Relaxed structures: Re(0001) on WC-ended W2C(110) (ζ-Fe2N structure)

The metal film is strained to fit the substrate, and the learned potential PET-MAD placed it. DFT then relaxed the substrate's upper half and the film's two nearest planes, with the rest of the film rigid.

The substrate's slab alone (36 C and 72 W atoms), relaxed in r2SCAN+rVV10:
108
Lattice="-7.6788 0 0 0 -15.5855 0 0 0 29.4693" pbc="T T F"
C -6.541 -14.371 5.5
C -2.702 -14.203 5.501
C -6.541 -9.176 5.5
C -2.702 -9.008 5.501
C -6.541 -3.981 5.5
C -2.702 -3.813 5.501
W -0.802 -15.007 5.801
W -4.642 -13.567 5.8
W -0.802 -9.812 5.801
W -4.642 -8.372 5.8
W -0.802 -4.616 5.801
W -4.642 -3.177 5.8
C -4.028 -11.696 6.342
C -0.188 -11.684 6.342
C -4.028 -6.501 6.342
C -0.188 -6.489 6.342
C -4.028 -1.305 6.342
C -0.188 -1.293 6.342
W -2.106 -12.524 6.637
W -5.946 -10.856 6.638
W -2.106 -7.329 6.637
W -5.946 -5.66 6.638
W -2.106 -2.133 6.637
W -5.946 -0.465 6.638
W -3.293 -15.217 7.41
W -7.132 -13.357 7.411
W -3.293 -10.022 7.41
W -7.132 -8.162 7.411
W -3.293 -4.827 7.41
W -7.132 -2.967 7.411
W -4.407 -12.568 8.35
W -0.568 -10.811 8.35
W -4.407 -7.373 8.35
W -0.568 -5.615 8.35
W -4.407 -2.178 8.35
W -0.568 -0.42 8.35
W -5.637 -15.181 9.237
W -1.797 -13.393 9.237
W -5.637 -9.985 9.237
W -1.797 -8.198 9.237
W -5.637 -4.79 9.237
W -1.797 -3.003 9.237
C -7.544 -14.261 9.292
C -3.704 -14.313 9.292
C -7.544 -9.065 9.292
C -3.704 -9.118 9.292
C -7.544 -3.87 9.292
C -3.704 -3.923 9.292
W -6.804 -12.566 10.249
C -4.875 -11.689 10.202
C -1.036 -11.689 10.202
W -2.965 -10.812 10.249
W -6.804 -7.371 10.249
C -4.875 -6.494 10.202
C -1.036 -6.494 10.202
W -2.965 -5.617 10.249
W -6.804 -2.176 10.249
C -4.875 -1.299 10.202
C -1.036 -1.299 10.202
W -2.965 -0.421 10.249
W -4.107 -13.386 11.147
W -0.286 -15.177 11.167
W -0.285 -9.976 11.186
W -4.136 -8.207 11.172
W -0.283 -4.784 11.16
W -4.115 -3.008 11.165
W -1.61 -7.365 12.038
W -1.591 -12.533 12.053
W -5.447 -10.825 12.076
W -5.411 -5.624 12.065
W -1.582 -2.151 12.073
W -5.431 -0.449 12.065
C -4.635 -14.297 12.921
W -2.692 -15.213 13.036
C -0.808 -14.271 12.996
W -6.545 -13.338 12.958
W -2.771 -10.022 13.043
C -4.684 -9.076 12.989
C -0.834 -9.099 12.984
W -6.583 -8.095 13.017
W -2.703 -4.864 13.011
C -4.632 -3.892 12.966
C -0.792 -3.905 12.955
W -6.546 -2.925 13.009
W -3.855 -12.601 13.918
W -0.071 -10.829 14.026
W -3.868 -7.354 13.966
W -7.602 -5.605 13.954
W -3.806 -2.176 13.962
W -7.639 -0.417 13.966
W -5.21 -15.163 14.693
W -1.269 -13.193 14.681
W -5.202 -4.748 14.725
W -1.381 -3.057 14.71
W -5.268 -9.971 14.751
W -1.258 -8.27 14.799
W -6.256 -12.733 15.411
W -2.521 -10.942 15.499
W -6.199 -7.31 15.538
W -2.408 -5.693 15.461
W -6.245 -2.136 15.488
W -2.452 -0.506 15.457
C -4.569 -11.608 15.72
C -0.551 -6.537 15.715
C -0.625 -1.437 15.724
C -0.884 -9.846 15.842
C -4.417 -6.343 15.804
C -4.466 -1.172 15.773

The substrate's slab alone (36 C and 72 W atoms), relaxed in r2SCAN+rVV10:
108
Lattice="-7.6788 0 0 0 -15.5855 0 0 0 29.4693" pbc="T T F"
C -6.541 -14.371 5.5
C -2.702 -14.203 5.501
C -6.541 -9.176 5.5
C -2.702 -9.008 5.501
C -6.541 -3.981 5.5
C -2.702 -3.813 5.501
W -0.802 -15.007 5.801
W -4.642 -13.567 5.8
W -0.802 -9.812 5.801
W -4.642 -8.372 5.8
W -0.802 -4.616 5.801
W -4.642 -3.177 5.8
C -4.028 -11.696 6.342
C -0.188 -11.684 6.342
C -4.028 -6.501 6.342
C -0.188 -6.489 6.342
C -4.028 -1.305 6.342
C -0.188 -1.293 6.342
W -2.106 -12.524 6.637
W -5.946 -10.856 6.638
W -2.106 -7.329 6.637
W -5.946 -5.66 6.638
W -2.106 -2.133 6.637
W -5.946 -0.465 6.638
W -3.293 -15.217 7.41
W -7.132 -13.357 7.411
W -3.293 -10.022 7.41
W -7.132 -8.162 7.411
W -3.293 -4.827 7.41
W -7.132 -2.967 7.411
W -4.407 -12.568 8.35
W -0.568 -10.811 8.35
W -4.407 -7.373 8.35
W -0.568 -5.615 8.35
W -4.407 -2.178 8.35
W -0.568 -0.42 8.35
W -5.637 -15.181 9.237
W -1.797 -13.393 9.237
W -5.637 -9.985 9.237
W -1.797 -8.198 9.237
W -5.637 -4.79 9.237
W -1.797 -3.003 9.237
C -7.544 -14.261 9.292
C -3.704 -14.313 9.292
C -7.544 -9.065 9.292
C -3.704 -9.118 9.292
C -7.544 -3.87 9.292
C -3.704 -3.923 9.292
W -6.804 -12.566 10.249
C -4.875 -11.689 10.202
C -1.036 -11.689 10.202
W -2.965 -10.812 10.249
W -6.804 -7.371 10.249
C -4.875 -6.494 10.202
C -1.036 -6.494 10.202
W -2.965 -5.617 10.249
W -6.804 -2.176 10.249
C -4.875 -1.299 10.202
C -1.036 -1.299 10.202
W -2.965 -0.421 10.249
W -0.285 -15.178 11.167
W -4.124 -13.396 11.167
W -0.285 -9.983 11.167
W -4.124 -8.2 11.167
W -0.285 -4.788 11.167
W -4.124 -3.005 11.167
W -1.593 -12.557 12.064
W -5.432 -10.822 12.065
W -1.593 -7.362 12.064
W -5.432 -5.626 12.065
W -1.593 -2.167 12.064
W -5.432 -0.431 12.065
W -2.724 -15.263 13.007
C -4.648 -14.273 12.963
C -0.808 -14.301 12.963
W -6.564 -13.311 13.006
W -2.724 -10.068 13.007
C -4.648 -9.078 12.963
C -0.808 -9.105 12.963
W -6.564 -8.115 13.006
W -2.724 -4.873 13.007
C -4.648 -3.883 12.963
C -0.808 -3.91 12.963
W -6.564 -2.92 13.006
W -3.817 -12.563 13.974
W -7.656 -10.816 13.975
W -3.817 -7.368 13.974
W -7.656 -5.62 13.975
W -3.817 -2.172 13.974
W -7.656 -0.425 13.975
W -5.24 -15.113 14.722
W -1.401 -13.461 14.721
W -5.24 -9.918 14.722
W -1.401 -8.265 14.721
W -5.24 -4.722 14.722
W -1.401 -3.07 14.721
W -6.259 -12.518 15.49
W -2.421 -10.862 15.49
W -6.259 -7.322 15.49
W -2.421 -5.667 15.49
W -6.259 -2.127 15.49
W -2.421 -0.471 15.49
C -0.637 -11.85 15.749
C -0.637 -6.655 15.749
C -0.637 -1.46 15.749
C -4.476 -11.528 15.75
C -4.476 -6.333 15.75
C -4.476 -1.138 15.75

The strained film alone (68 Re atoms), relaxed in r2SCAN+rVV10:
68
Lattice="-7.6788 0 0 0 -15.5855 0 0 0 29.4693" pbc="T T F"
Re -0.1 -15.312 18.218
Re -5.069 -14.395 18.218
Re -2.359 -13.479 18.218
Re -7.327 -12.562 18.218
Re -4.617 -11.645 18.218
Re -1.907 -10.728 18.218
Re -6.876 -9.811 18.218
Re -4.166 -8.895 18.218
Re -1.455 -7.978 18.218
Re -6.424 -7.061 18.218
Re -3.714 -6.144 18.218
Re -1.004 -5.227 18.218
Re -5.972 -4.311 18.218
Re -3.262 -3.394 18.218
Re -0.552 -2.477 18.218
Re -5.521 -1.56 18.218
Re -2.81 -0.644 18.218
Re -1.74 -15.002 20.259
Re -6.709 -14.085 20.259
Re -3.998 -13.168 20.259
Re -1.288 -12.251 20.259
Re -6.257 -11.335 20.259
Re -3.547 -10.418 20.259
Re -0.836 -9.501 20.259
Re -5.805 -8.584 20.259
Re -3.095 -7.667 20.259
Re -0.385 -6.751 20.259
Re -5.354 -5.834 20.259
Re -2.643 -4.917 20.259
Re -7.612 -4 20.259
Re -4.902 -3.084 20.259
Re -2.192 -2.167 20.259
Re -7.16 -1.25 20.259
Re -4.45 -0.333 20.259
Re -0.145 -15.333 22.485
Re -5.114 -14.416 22.485
Re -2.403 -13.499 22.485
Re -7.372 -12.582 22.485
Re -4.662 -11.666 22.485
Re -1.952 -10.749 22.485
Re -6.92 -9.832 22.485
Re -4.21 -8.915 22.485
Re -1.5 -7.999 22.485
Re -6.469 -7.082 22.485
Re -3.759 -6.165 22.485
Re -1.048 -5.248 22.485
Re -6.017 -4.331 22.485
Re -3.307 -3.415 22.485
Re -0.597 -2.498 22.485
Re -5.565 -1.581 22.485
Re -2.855 -0.664 22.485
Re -1.801 -15.027 24.709
Re -6.77 -14.111 24.709
Re -4.06 -13.194 24.709
Re -1.349 -12.277 24.709
Re -6.318 -11.36 24.709
Re -3.608 -10.443 24.709
Re -0.898 -9.527 24.709
Re -5.866 -8.61 24.709
Re -3.156 -7.693 24.709
Re -0.446 -6.776 24.709
Re -5.415 -5.859 24.709
Re -2.704 -4.943 24.709
Re -7.673 -4.026 24.709
Re -4.963 -3.109 24.709
Re -2.253 -2.192 24.709
Re -7.221 -1.275 24.709
Re -4.511 -0.359 24.709
